Relaxed crystal structures

Nb5Sb2Te2 (C2/m), relaxed in r2SCAN:
{"group": "I2/m", "cell": {"a": 10.399, "b": 3.668, "c": 10.31, "beta": 90.08}, "sites": [["Nb", "2a", 0, 0, 0], ["Nb", "4i", 0.3117, 0, 0.3748], ["Nb", "4i", 0.6234, 0, 0.3109], ["Sb", "4i", 0.0569, 0, 0.288], ["Te", "4i", 0.7154, 0, 0.0565]]}

Nb4MoSb2Te2 (C2/m), relaxed in r2SCAN+rVV10:
{"group": "I2/m", "cell": {"a": 10.256, "b": 3.689, "c": 10.15, "beta": 90.54}, "sites": [["Mo", "2a", 0, 0, 0], ["Nb", "4i", 0.3167, 0, 0.3812], ["Nb", "4i", 0.6197, 0, 0.3139], ["Sb", "4i", 0.0591, 0, 0.2889], ["Te", "4i", 0.7121, 0, 0.0587]]}

TiNb4Sb2Te2 (C2/m), relaxed in r2SCAN+rVV10:
{"group": "I2/m", "cell": {"a": 10.33, "b": 3.651, "c": 10.195, "beta": 90.26}, "sites": [["Ti", "2a", 0, 0, 0], ["Nb", "4i", 0.3102, 0, 0.3674], ["Nb", "4i", 0.6299, 0, 0.3091], ["Sb", "4i", 0.0521, 0, 0.2885], ["Te", "4i", 0.7158, 0, 0.0518]]}

TaNb4Sb2Te2 (C2/m), relaxed in r2SCAN+rVV10:
{"group": "I2/m", "cell": {"a": 10.37, "b": 3.641, "c": 10.263, "beta": 90.12}, "sites": [["Ta", "2a", 0, 0, 0], ["Nb", "4i", 0.3117, 0, 0.3745], ["Nb", "4i", 0.6239, 0, 0.3111], ["Sb", "4i", 0.0562, 0, 0.2895], ["Te", "4i", 0.7137, 0, 0.0557]]}

TaNb4Sb2Te2 (Cm), relaxed in r2SCAN+rVV10:
{"group": "Im", "cell": {"a": 10.322, "b": 3.647, "c": 10.306, "beta": 89.99}, "sites": [["Ta", "2a", 0, 0, 0], ["Nb", "2a", 0.3121, 0, 0.3737], ["Nb", "2a", 0.6884, 0, 0.623], ["Nb", "2a", 0.6236, 0, 0.3118], ["Nb", "2a", 0.3761, 0, 0.6883], ["Sb", "2a", 0.0569, 0, 0.2885], ["Sb", "2a", 0.7127, 0, 0.0552], ["Te", "2a", 0.9436, 0, 0.7114], ["Te", "2a", 0.288, 0, 0.9419]]}
